Relaxed structures from a DFT study of C on O's site next to Si on Hf's site in HfO2 (P21/c); at a 4-fold site of O

They can include metastable forms, forms that only their symmetry keeps from distorting, and reference structures, such as a clean host or a free molecule. Many lattices were held, and may come from another functional. Learned potentials proposed many of the starting structures, and made any amorphous part.

A supercell with the defect (1 C, 31 Hf, 63 O and 1 Si atoms, charge -2), relaxed in r2SCAN:
96
Lattice="1.7293 0 -10.4475 9.3624 0 5.2101 -5.1136 -10.3633 0.0068" pbc="T T T"
O -1.335 -8.821 -9.709
Hf 0.513 -2.244 -9.312
Si -1.943 -10.266 -9.06
O -0.794 -6.096 -8.643
O 1.023 -9.027 -7.957
O 1.069 -3.907 -7.939
O 1.537 -6.528 -7.74
O 1.37 -1.456 -7.554
O -1.867 -9.639 -7.387
O 3.396 -4.27 -7.047
Hf -0.024 -5.41 -6.756
Hf 5.106 -0.23 -6.756
Hf 5.087 -5.39 -6.745
Hf 2.192 -7.968 -6.309
Hf 2.154 -2.829 -6.288
Hf 7.375 -2.808 -6.283
O -1.21 -6.968 -6.108
O 3.82 -6.784 -6.007
O 3.889 -1.689 -6.049
O 5.557 -8.794 -5.549
O 0.595 -9.114 -5.376
O 5.733 -3.887 -5.352
O 0.606 -3.934 -5.313
O 1.056 -6.429 -5.103
O 6.245 -6.372 -5.137
O 1.098 -1.267 -5.054
O 6.219 -1.244 -5.12
O -2.125 -8.763 -4.596
O 2.878 -8.593 -4.405
O 2.937 -3.456 -4.398
O 8.078 -3.458 -4.429
Hf -0.489 -7.575 -4.187
Hf 4.671 -7.568 -4.14
Hf 4.659 -2.372 -4.148
Hf -0.471 -2.349 -4.094
Hf -3.353 -10.158 -3.715
Hf 1.751 -10.131 -3.703
Hf 1.743 -4.939 -3.65
Hf 6.884 -4.936 -3.725
O -1.657 -6.111 -3.409
O 3.458 -6.031 -3.409
O 3.488 -0.878 -3.423
O 8.539 -0.847 -3.42
O 0.162 -9.012 -2.754
O 0.153 -3.841 -2.697
O 5.313 -3.836 -2.737
O 5.074 -8.916 -2.641
O 0.667 -6.51 -2.485
O 5.814 -6.486 -2.535
O 0.677 -1.322 -2.504
O 5.789 -1.335 -2.509
O -2.562 -9.444 -1.873
O 2.42 -9.523 -1.781
O 2.489 -4.297 -1.779
O 7.631 -4.313 -1.812
Hf 4.197 -5.394 -1.555
Hf 9.334 -0.198 -1.55
Hf -0.87 -5.39 -1.498
Hf 4.235 -0.214 -1.544
Hf 6.391 -8.056 -1.218
Hf 1.312 -7.991 -1.093
Hf 6.465 -2.8 -1.094
Hf 1.294 -2.662 -0.987
O -2.088 -6.899 -0.766
O 3.033 -6.907 -0.808
O 3.127 -1.748 -0.828
O 8.136 -1.706 -0.776
O -0.245 -9.108 -0.116
O 4.869 -9.117 -0.105
O -0.216 -3.912 -0.083
O 4.895 -3.943 -0.125
O 5.37 -6.468 0.073
O 0.23 -6.44 0.129
O 5.406 -1.26 0.118
C 0.406 -0.959 0.293
O 2.064 -8.634 0.815
O 2.148 -3.473 0.832
O 7.181 -3.481 0.807
Hf -1.33 -7.564 1.082
Hf 3.799 -7.558 1.068
Hf 3.875 -2.431 1.062
Hf 6.016 -4.995 1.507
Hf 0.906 -4.938 1.526
Hf 0.916 -10.147 1.552
O 2.797 -0.811 1.723
O 2.617 -6.063 1.811
O 7.714 -0.871 1.833
O 4.477 -9.033 2.449
O 4.482 -3.865 2.492
O 4.924 -6.523 2.697
O 4.936 -1.346 2.755
O 1.594 -9.482 3.44
O 6.771 -4.33 3.404
Hf 8.533 -0.155 3.79
Hf 5.536 -8.007 4.1
O 7.337 -1.704 4.419

A supercell with the defect (1 C, 31 Hf, 63 O and 1 Si atoms, charge -2), relaxed in HSE06:
96
Lattice="1.7293 0 -10.4475 9.3624 0 5.2101 -5.1136 -10.3633 0.0068" pbc="T T T"
Hf 0.511 -2.239 -9.308
Si -1.939 -10.269 -9.061
O -0.802 -6.109 -8.63
O 1.032 -9.032 -7.967
O 1.082 -3.911 -7.946
O 1.526 -6.53 -7.733
O 1.352 -1.462 -7.544
O -1.862 -9.632 -7.4
O 3.405 -4.258 -7.062
Hf -0.028 -5.412 -6.758
Hf 5.103 -0.232 -6.757
Hf 5.081 -5.391 -6.744
Hf 2.197 -7.969 -6.31
Hf 2.157 -2.831 -6.289
Hf 7.382 -2.809 -6.281
O -1.222 -6.955 -6.095
O 3.813 -6.774 -5.995
O 3.882 -1.678 -6.036
O 5.565 -8.791 -5.554
O 0.603 -9.112 -5.386
O 5.743 -3.885 -5.36
O 0.618 -3.935 -5.322
O 1.043 -6.432 -5.098
O 6.232 -6.371 -5.13
O 6.208 -1.243 -5.112
O 1.088 -1.268 -5.044
O -2.12 -8.776 -4.611
O 2.886 -8.607 -4.421
O 2.947 -3.471 -4.413
O 8.085 -3.472 -4.444
Hf -0.497 -7.576 -4.191
Hf 4.668 -7.571 -4.141
Hf 4.654 -2.372 -4.149
Hf -0.475 -2.348 -4.093
Hf -3.35 -10.158 -3.716
Hf 1.752 -10.129 -3.703
Hf 1.747 -4.939 -3.651
Hf 6.888 -4.936 -3.726
O -1.665 -6.124 -3.396
O 3.449 -6.047 -3.394
O 3.48 -0.89 -3.411
O 8.53 -0.854 -3.406
O 0.169 -9.012 -2.765
O 0.161 -3.845 -2.707
O 5.324 -3.836 -2.746
O 5.078 -8.913 -2.641
O 0.658 -6.507 -2.477
O 5.804 -6.483 -2.529
O 0.666 -1.321 -2.496
O 5.779 -1.332 -2.502
O -2.556 -9.433 -1.888
O 2.424 -9.508 -1.795
O 2.5 -4.285 -1.798
O 7.641 -4.299 -1.828
Hf 4.191 -5.394 -1.558
Hf 9.327 -0.196 -1.551
Hf -0.872 -5.389 -1.499
Hf 4.23 -0.213 -1.546
Hf 6.388 -8.057 -1.22
Hf 1.315 -7.99 -1.093
Hf 6.471 -2.8 -1.095
Hf 1.299 -2.658 -0.984
O -2.096 -6.888 -0.753
O 3.023 -6.891 -0.791
O 3.123 -1.735 -0.815
O 8.126 -1.691 -0.759
O -0.235 -9.106 -0.126
O 4.877 -9.115 -0.11
O -0.202 -3.911 -0.092
O 4.905 -3.94 -0.133
O 5.358 -6.468 0.081
O 0.218 -6.44 0.136
O 5.398 -1.262 0.126
C 0.399 -0.962 0.3
O -3.054 -8.836 0.723
O 2.073 -8.647 0.8
O 2.158 -3.486 0.815
O 7.191 -3.496 0.789
Hf -1.331 -7.564 1.081
Hf 3.794 -7.556 1.069
Hf 3.875 -2.432 1.06
Hf 6.021 -4.994 1.506
Hf 0.911 -4.935 1.524
Hf 0.922 -10.148 1.554
O 2.787 -0.826 1.737
O 2.608 -6.075 1.826
O 7.705 -0.887 1.851
O 4.487 -9.032 2.444
O 4.493 -3.867 2.482
O 4.915 -6.521 2.705
O 4.927 -1.345 2.763
O 1.602 -9.468 3.425
O 6.782 -4.315 3.388
Hf 8.533 -0.156 3.796
Hf 5.54 -8.007 4.098
O 7.328 -1.689 4.439

A supercell with the defect (1 C, 31 Hf, 63 O and 1 Si atoms, charge -2), relaxed in PBEsol:
96
Lattice="1.7293 0 -10.4475 9.3624 0 5.2101 -5.1136 -10.3633 0.0068" pbc="T T T"
O -1.335 -8.81 -9.705
Hf 0.511 -2.245 -9.316
Si -1.96 -10.263 -9.053
O -0.794 -6.092 -8.641
O 1.025 -9.025 -7.952
O 1.069 -3.902 -7.936
O 1.537 -6.527 -7.742
O 1.384 -1.451 -7.567
O -1.859 -9.634 -7.37
O 3.397 -4.273 -7.047
Hf -0.021 -5.413 -6.755
Hf 5.112 -0.233 -6.753
Hf 5.089 -5.397 -6.745
Hf 2.191 -7.973 -6.308
Hf 2.155 -2.832 -6.291
Hf 7.372 -2.814 -6.285
O -1.21 -6.964 -6.104
O 3.822 -6.79 -6.009
O 3.891 -1.693 -6.047
O 5.556 -8.804 -5.545
O 0.597 -9.114 -5.369
O 0.607 -3.933 -5.311
O 5.734 -3.89 -5.349
O 1.059 -6.426 -5.104
O 6.245 -6.375 -5.138
O 1.099 -1.263 -5.063
O 6.222 -1.244 -5.121
O -2.125 -8.754 -4.588
O 2.882 -8.591 -4.404
O 2.939 -3.453 -4.398
O 8.081 -3.458 -4.431
Hf -0.484 -7.567 -4.183
Hf 4.676 -7.565 -4.139
Hf 4.662 -2.367 -4.148
Hf -0.469 -2.345 -4.097
Hf -3.354 -10.153 -3.716
Hf 1.751 -10.126 -3.701
Hf 1.743 -4.932 -3.65
Hf 6.882 -4.931 -3.725
O -1.657 -6.105 -3.408
O 3.458 -6.03 -3.411
O 3.488 -0.875 -3.423
O 8.541 -0.847 -3.42
O 0.163 -9.01 -2.749
O 0.154 -3.837 -2.692
O 5.314 -3.835 -2.735
O 5.086 -8.923 -2.645
O 0.667 -6.512 -2.488
O 5.814 -6.486 -2.535
O 0.675 -1.321 -2.512
O 5.789 -1.335 -2.511
O -2.563 -9.449 -1.87
O 2.427 -9.524 -1.782
O 2.491 -4.297 -1.779
O 7.633 -4.312 -1.813
Hf 4.198 -5.399 -1.555
Hf 9.342 -0.203 -1.551
Hf -0.869 -5.396 -1.498
Hf 4.236 -0.219 -1.542
Hf 6.391 -8.057 -1.214
Hf 1.31 -7.997 -1.093
Hf 6.463 -2.804 -1.095
Hf 1.286 -2.667 -0.99
O -2.09 -6.9 -0.766
O 3.031 -6.908 -0.809
O 3.12 -1.747 -0.825
O 8.136 -1.707 -0.778
O -0.245 -9.11 -0.112
O 4.872 -9.115 -0.105
O -0.22 -3.915 -0.081
O 4.894 -3.943 -0.124
O 5.368 -6.464 0.071
O 0.23 -6.44 0.127
O 5.403 -1.259 0.114
C 0.404 -0.965 0.283
O 2.065 -8.633 0.813
O 2.147 -3.472 0.83
O 7.182 -3.479 0.805
Hf -1.33 -7.56 1.084
Hf 3.801 -7.552 1.068
Hf 3.874 -2.425 1.062
Hf 6.013 -4.989 1.506
Hf 0.904 -4.934 1.525
Hf 0.91 -10.142 1.551
O 2.795 -0.811 1.729
O 2.615 -6.061 1.81
O 7.71 -0.87 1.832
O 4.476 -9.031 2.449
O 4.481 -3.863 2.495
O 4.923 -6.524 2.696
O 4.936 -1.347 2.752
O 1.595 -9.484 3.439
O 6.772 -4.331 3.402
Hf 8.533 -0.161 3.783
Hf 5.534 -8.015 4.101
O 7.334 -1.705 4.417

A supercell with the defect (1 C, 31 Hf, 63 O and 1 Si atoms, charge -2), relaxed in RPBE:
96
Lattice="1.7293 0 -10.4475 9.3624 0 5.2101 -5.1136 -10.3633 0.0068" pbc="T T T"
O -1.365 -8.793 -9.674
Hf 0.524 -2.243 -9.321
Si -1.972 -10.263 -9.048
O -0.779 -6.068 -8.668
O 1.011 -9.019 -7.942
O 1.052 -3.893 -7.928
O 1.553 -6.527 -7.748
O 1.422 -1.434 -7.584
O -1.874 -9.656 -7.356
O 3.379 -4.296 -7.018
Hf -0.02 -5.408 -6.753
Hf 5.108 -0.229 -6.756
Hf 5.093 -5.391 -6.747
Hf 2.188 -7.97 -6.305
Hf 2.152 -2.825 -6.289
Hf 7.372 -2.808 -6.281
O -1.184 -6.997 -6.137
O 3.906 -1.714 -6.07
O 3.836 -6.81 -6.037
O 5.546 -8.813 -5.533
O 0.582 -9.121 -5.359
O 0.591 -3.935 -5.302
O 5.719 -3.895 -5.341
O 1.074 -6.422 -5.108
O 6.262 -6.375 -5.145
O 1.113 -1.26 -5.073
O 6.238 -1.244 -5.128
O -2.137 -8.735 -4.57
O 2.858 -8.56 -4.37
O 2.917 -3.424 -4.366
O 8.064 -3.428 -4.398
Hf -0.479 -7.571 -4.182
Hf 4.675 -7.567 -4.137
Hf 4.663 -2.371 -4.147
Hf -0.467 -2.349 -4.098
Hf -3.354 -10.155 -3.714
Hf 1.75 -10.131 -3.699
Hf 6.881 -4.933 -3.723
Hf 1.74 -4.935 -3.645
O 8.561 -0.824 -3.451
O -1.639 -6.082 -3.436
O 3.479 -5.997 -3.439
O 3.508 -0.849 -3.449
O 0.152 -9.008 -2.738
O 5.087 -8.932 -2.655
O 0.138 -3.832 -2.682
O 5.298 -3.833 -2.724
O 0.68 -6.516 -2.494
O 5.827 -6.492 -2.542
O 0.694 -1.323 -2.518
O 5.804 -1.339 -2.517
O -2.573 -9.465 -1.848
O 7.609 -4.346 -1.778
O 2.411 -9.555 -1.748
O 2.466 -4.326 -1.741
Hf 4.198 -5.393 -1.554
Hf 9.35 -0.201 -1.558
Hf -0.867 -5.392 -1.495
Hf 4.238 -0.217 -1.54
Hf 6.397 -8.054 -1.218
Hf 1.31 -7.995 -1.09
Hf 6.461 -2.801 -1.092
Hf 1.283 -2.655 -0.983
O 3.139 -1.777 -0.856
O -2.073 -6.924 -0.789
O 3.054 -6.939 -0.84
O 8.162 -1.74 -0.812
O -0.259 -9.113 -0.102
O 4.86 -9.117 -0.104
O -0.235 -3.916 -0.07
O 4.879 -3.949 -0.114
O 5.389 -6.465 0.063
O 0.244 -6.439 0.122
O 5.416 -1.255 0.109
C 0.412 -0.957 0.275
O 2.045 -8.602 0.848
O 7.161 -3.45 0.84
O 2.124 -3.439 0.867
Hf -1.332 -7.565 1.084
Hf 3.805 -7.556 1.064
Hf 3.871 -2.427 1.066
Hf 6.011 -4.994 1.508
Hf 0.9 -4.938 1.529
Hf 0.909 -10.145 1.555
O 2.801 -0.789 1.704
O 2.639 -6.029 1.777
O 7.734 -0.838 1.796
O 4.463 -9.031 2.454
O 4.468 -3.858 2.506
O 4.938 -6.529 2.69
O 4.946 -1.348 2.744
O 6.75 -4.362 3.436
O 1.573 -9.518 3.476
Hf 8.537 -0.159 3.784
Hf 5.531 -8.014 4.107
O 7.363 -1.74 4.38
